Relaxed structures: P63/mmc La(0001) on Cmcm LaRh(001)

9 cells of La(0001) on 5 of LaRh(001), with [2-1-10] along [510]; the film is strained by +2.3% and +1.8% in the plane and −2.1% along its normal. The learned potential PET-MAD placed the film on the substrate, for up to three pairs of terminations. DFT then relaxed up to 6 Å on each side of the interface, with the rest of the substrate held and the rest of the film rigid, and the same atoms of each slab alone.

The strained slab of P63/mmc La(0001) alone (La36), relaxed in r2SCAN+rVV10:
36
Lattice="-9.9149 -5.7565 0 9.9149 -5.7565 0 0 0 21.6" pbc="T T F"
La 1.658 -10.163 6.484
La -1.645 -8.24 6.484
La 4.965 -8.242 6.484
La -4.949 -6.324 6.483
La 1.66 -6.325 6.484
La 8.27 -6.323 6.484
La -1.647 -4.403 6.484
La 4.964 -4.406 6.485
La 1.66 -2.484 6.484
La 0.646 -8.245 9.275
La -2.657 -6.324 9.276
La 3.952 -6.325 9.276
La -5.964 -4.406 9.274
La 0.646 -4.406 9.273
La 7.256 -4.405 9.275
La -2.659 -2.487 9.274
La 3.952 -2.489 9.274
La 0.648 -0.569 9.276
La 1.721 -10.172 12.34
La -1.584 -8.254 12.34
La 5.026 -8.254 12.34
La -4.889 -6.335 12.34
La 1.721 -6.335 12.34
La 8.331 -6.335 12.34
La -1.584 -4.416 12.34
La 5.026 -4.416 12.34
La 1.721 -2.497 12.34
La -0.498 -10.166 15.061
La -3.803 -8.248 15.061
La 2.807 -8.248 15.061
La -7.108 -6.329 15.061
La -0.498 -6.329 15.061
La 6.112 -6.329 15.061
La -3.803 -4.41 15.061
La 2.807 -4.41 15.061
La -0.498 -2.491 15.061
